Relaxed structures from a DFT study of GaMe3 adsorbed on bare GaN(10-10)

They can include metastable forms and reference structures, such as a clean host or a free molecule. Learned potentials proposed many of the starting structures, and made any amorphous part.

A slab (C3Ga49H9N48), relaxed in r2SCAN+rVV10 with the first 48 atoms held:
109
Lattice="10.8451 0 0 -4.9375 9.0948 0 0 0 30" pbc="T T F"
N 8.517 0.959 5
N 0.464 2.475 5
N 3.256 3.991 5
N 6.048 5.507 5
N -2.005 7.022 5
N 0.787 8.538 5
Ga 1.319 0.9 5.248
Ga 4.111 2.416 5.248
Ga 6.903 3.932 5.249
Ga -1.15 5.448 5.248
Ga 1.642 6.963 5.248
Ga 4.434 8.479 5.248
Ga 6.825 0.746 5.797
Ga -1.228 2.262 5.797
Ga 1.564 3.777 5.797
Ga 4.356 5.293 5.797
Ga -3.697 6.809 5.797
Ga -0.904 8.325 5.797
N 3.105 0.939 5.881
N 5.897 2.455 5.882
N -2.155 3.97 5.882
N 0.637 5.486 5.881
N 3.429 7.002 5.881
N -4.624 8.518 5.881
N 7.118 0.207 7.729
N -0.935 1.723 7.729
N 1.857 3.238 7.729
N 4.649 4.754 7.729
N -3.404 6.27 7.729
N -0.612 7.786 7.729
Ga -0.011 0.02 7.779
Ga 2.781 1.536 7.779
Ga 5.574 3.052 7.779
Ga -2.48 4.567 7.779
Ga 0.313 6.083 7.779
Ga 3.105 7.599 7.779
N 1.699 0.199 8.649
Ga 8.215 1.515 8.622
N 4.491 1.715 8.649
Ga 0.163 3.03 8.622
N 7.283 3.232 8.65
Ga 2.955 4.546 8.622
N -0.769 4.747 8.649
Ga 5.747 6.062 8.622
N 2.023 6.262 8.649
Ga -2.306 7.577 8.622
N 4.815 7.778 8.649
Ga 0.486 9.093 8.622
Ga 1.392 0.766 10.495
N 8.521 0.956 10.477
Ga 4.192 2.273 10.506
N 0.463 2.477 10.472
Ga 6.98 3.79 10.51
N 3.257 3.986 10.477
Ga -1.072 5.303 10.508
N 6.045 5.505 10.489
Ga 1.72 6.821 10.509
N -2.003 7.019 10.479
Ga 4.51 8.333 10.506
N 0.79 8.539 10.489
Ga -1.248 2.302 11.348
Ga 1.542 3.817 11.348
Ga 6.818 0.781 11.361
N 3.086 0.953 11.393
N 5.885 2.478 11.399
N -2.173 4.004 11.401
Ga 4.331 5.319 11.361
N 0.619 5.519 11.401
Ga -3.707 6.835 11.351
N 3.416 7.025 11.399
Ga -0.92 8.348 11.351
N -4.625 8.541 11.393
N -0.922 1.702 13.208
N 1.867 3.216 13.208
N 7.15 0.182 13.259
Ga 2.813 1.534 13.278
Ga 5.603 3.014 13.334
Ga -2.449 4.532 13.342
N 4.653 4.713 13.259
Ga 0.326 6.038 13.342
N -3.378 6.26 13.262
Ga 3.12 7.554 13.334
N -0.617 7.758 13.262
Ga 5.881 9.087 13.278
Ga 5.363 0.128 13.873
Ga 8.165 1.653 13.934
Ga 0.1 3.146 13.917
Ga 2.866 4.665 13.933
Ga 5.671 6.184 13.873
Ga -2.387 7.727 13.924
N 4.496 1.696 14.098
N 7.288 3.232 14.132
N -0.76 4.73 14.139
N 2.02 6.26 14.132
N 4.829 7.764 14.098
N 1.671 0.251 14.154
H 9.577 0.411 15.805
H 3.139 2.803 15.807
Ga 1.298 0.94 16.096
H -1.075 2.191 16.086
H 1.541 3.611 16.086
C 10.145 1.188 16.331
C 2.178 2.75 16.332
H -3.316 7.57 16.738
H -1.75 8.42 16.736
C -2.806 8.498 17.029
H 9.939 1.064 17.4
H 2.393 2.854 17.401
H -2.825 8.536 18.12

A slab (C3Ga49H9N48), relaxed in r2SCAN+rVV10 with the first 48 atoms held:
109
Lattice="10.8451 0 0 -4.9375 9.0948 0 0 0 30" pbc="T T F"
N 8.517 0.959 5
N 0.464 2.475 5
N 3.256 3.991 5
N 6.048 5.507 5
N -2.005 7.022 5
N 0.787 8.538 5
Ga 1.319 0.9 5.248
Ga 4.111 2.416 5.248
Ga 6.903 3.932 5.249
Ga -1.15 5.448 5.248
Ga 1.642 6.963 5.248
Ga 4.434 8.479 5.248
Ga 6.825 0.746 5.797
Ga -1.228 2.262 5.797
Ga 1.564 3.777 5.797
Ga 4.356 5.293 5.797
Ga -3.697 6.809 5.797
Ga -0.904 8.325 5.797
N 3.105 0.939 5.881
N 5.897 2.455 5.882
N -2.155 3.97 5.882
N 0.637 5.486 5.881
N 3.429 7.002 5.881
N -4.624 8.518 5.881
N 7.118 0.207 7.729
N -0.935 1.723 7.729
N 1.857 3.238 7.729
N 4.649 4.754 7.729
N -3.404 6.27 7.729
N -0.612 7.786 7.729
Ga -0.011 0.02 7.779
Ga 2.781 1.536 7.779
Ga 5.574 3.052 7.779
Ga -2.48 4.567 7.779
Ga 0.313 6.083 7.779
Ga 3.105 7.599 7.779
N 1.699 0.199 8.649
Ga 8.215 1.515 8.622
N 4.491 1.715 8.649
Ga 0.163 3.03 8.622
N 7.283 3.232 8.65
Ga 2.955 4.546 8.622
N -0.769 4.747 8.649
Ga 5.747 6.062 8.622
N 2.023 6.262 8.649
Ga -2.306 7.577 8.622
N 4.815 7.778 8.649
Ga 0.486 9.093 8.622
Ga 1.397 0.756 10.508
N 8.514 0.958 10.489
Ga 4.188 2.274 10.509
N 0.466 2.472 10.479
Ga 6.979 3.786 10.507
N 3.259 3.992 10.489
Ga -1.077 5.314 10.495
N 6.052 5.503 10.477
Ga 1.723 6.82 10.507
N -2.006 7.024 10.472
Ga 4.511 8.337 10.509
N 0.788 8.533 10.477
Ga -3.717 6.85 11.348
Ga -0.928 8.364 11.348
Ga 6.799 0.771 11.361
N 3.087 0.972 11.401
Ga -1.239 2.287 11.351
N 5.884 2.478 11.399
Ga 1.549 3.8 11.351
N -2.157 3.994 11.394
Ga 4.349 5.329 11.361
N 0.617 5.5 11.394
N 3.416 7.026 11.399
N -4.642 8.551 11.401
N -3.391 6.25 13.207
N -0.602 7.764 13.208
N 7.121 0.166 13.259
Ga 2.795 1.491 13.342
N -0.909 1.713 13.262
Ga 5.588 3.007 13.334
N 1.851 3.211 13.263
Ga 8.349 4.54 13.278
N 4.681 4.729 13.259
Ga 0.344 6.082 13.279
Ga 3.134 7.562 13.334
Ga -4.918 9.079 13.342
Ga 5.334 0.117 13.933
Ga 8.139 1.636 13.874
Ga 0.081 3.18 13.923
Ga 2.893 4.676 13.874
Ga 5.696 6.201 13.934
Ga -2.369 7.693 13.917
N 1.708 0.182 14.139
N 4.488 1.712 14.132
N 7.297 3.217 14.099
N 2.027 6.243 14.099
N 4.819 7.779 14.132
N -0.798 4.799 14.156
H 7.101 4.965 15.799
H 0.666 7.349 15.808
Ga -1.179 5.49 16.096
H -3.551 6.745 16.08
H -0.929 8.161 16.085
C 7.668 5.742 16.326
C -0.295 7.298 16.332
H -0.866 3.028 16.753
H 0.702 3.872 16.761
C -0.356 3.956 17.043
H 7.46 5.617 17.394
H -0.081 7.403 17.401
H -0.386 4.002 18.133

A slab (C3Ga49H9N48), relaxed in r2SCAN+rVV10 with the first 48 atoms held:
109
Lattice="10.8451 0 0 -4.9375 9.0948 0 0 0 30" pbc="T T F"
N 8.517 0.959 5
N 0.464 2.475 5
N 3.256 3.991 5
N 6.048 5.507 5
N -2.005 7.022 5
N 0.787 8.538 5
Ga 1.319 0.9 5.248
Ga 4.111 2.416 5.248
Ga 6.903 3.932 5.249
Ga -1.15 5.448 5.248
Ga 1.642 6.963 5.248
Ga 4.434 8.479 5.248
Ga 6.825 0.746 5.797
Ga -1.228 2.262 5.797
Ga 1.564 3.777 5.797
Ga 4.356 5.293 5.797
Ga -3.697 6.809 5.797
Ga -0.904 8.325 5.797
N 3.105 0.939 5.881
N 5.897 2.455 5.882
N -2.155 3.97 5.882
N 0.637 5.486 5.881
N 3.429 7.002 5.881
N -4.624 8.518 5.881
N 7.118 0.207 7.729
N -0.935 1.723 7.729
N 1.857 3.238 7.729
N 4.649 4.754 7.729
N -3.404 6.27 7.729
N -0.612 7.786 7.729
Ga -0.011 0.02 7.779
Ga 2.781 1.536 7.779
Ga 5.574 3.052 7.779
Ga -2.48 4.567 7.779
Ga 0.313 6.083 7.779
Ga 3.105 7.599 7.779
N 1.699 0.199 8.649
Ga 8.215 1.515 8.622
N 4.491 1.715 8.649
Ga 0.163 3.03 8.622
N 7.283 3.232 8.65
Ga 2.955 4.546 8.622
N -0.769 4.747 8.649
Ga 5.747 6.062 8.622
N 2.023 6.262 8.649
Ga -2.306 7.577 8.622
N 4.815 7.778 8.649
Ga 0.486 9.093 8.622
Ga 1.37 0.749 10.469
N 8.505 0.955 10.486
Ga 4.21 2.292 10.468
N 0.459 2.474 10.48
Ga 6.967 3.784 10.53
N 3.26 3.995 10.48
Ga -1.091 5.308 10.507
N 6.058 5.515 10.488
Ga 1.728 6.837 10.508
N -2.004 7.021 10.473
Ga 4.523 8.345 10.528
N 0.788 8.536 10.473
N 3.111 0.929 11.258
Ga 9.587 2.288 11.349
Ga 1.527 3.847 11.309
Ga 6.784 0.756 11.392
N 8.664 3.99 11.417
Ga 4.351 5.332 11.351
N 0.612 5.531 11.385
Ga -3.682 6.849 11.393
N 3.427 7.034 11.416
Ga -0.895 8.308 11.407
N 5.851 2.47 11.455
N -4.613 8.565 11.453
Ga 2.802 1.504 12.999
N 7.098 0.203 13.248
N 1.875 3.211 13.193
N -0.911 1.69 13.258
Ga 8.346 4.554 13.348
N 4.664 4.714 13.261
Ga 0.302 6.101 13.319
N -3.389 6.284 13.253
Ga 3.127 7.61 13.347
N -0.62 7.799 13.251
Ga 0.054 0.004 13.386
Ga 5.551 2.985 13.391
Ga 0.078 3.194 13.822
Ga 2.863 4.71 13.824
Ga 8.13 1.649 13.872
Ga 5.681 6.206 13.875
N -0.774 4.751 14.103
N 2.02 6.272 14.1
N 1.828 0.308 14.174
N 4.333 1.655 14.187
N 7.257 3.217 14.157
N 4.84 7.793 14.156
Ga -2.28 7.567 14.263
Ga 0.487 9.057 14.27
Ga 2.95 1.205 15.489
C -2.232 7.078 16.174
C 0.9 8.637 16.157
H -1.791 6.087 16.286
H 1.95 8.882 16.34
H 0.776 7.573 16.351
H -3.261 7.059 16.547
H -1.666 7.764 16.809
H 5.246 0.107 16.883
C 2.657 1.704 17.33
H 2.016 2.588 17.36
H 3.602 1.937 17.817
H 2.155 0.893 17.855

The free adsorbate (C3GaH9), relaxed in r2SCAN+rVV10:
13
C3GaH9
Ga -0.002 0.002 0.005
C 0.905 -1.631 0.599
H 0.681 -1.805 1.656
H 1.989 -1.58 0.49
H 0.538 -2.503 0.055
C -1.951 0.022 -0.201
H -2.203 0.098 -1.263
H -2.386 0.898 0.285
H -2.431 -0.873 0.195
C 1.044 1.611 -0.393
H 1.71 1.851 0.439
H 1.684 1.429 -1.261
H 0.424 2.482 -0.605
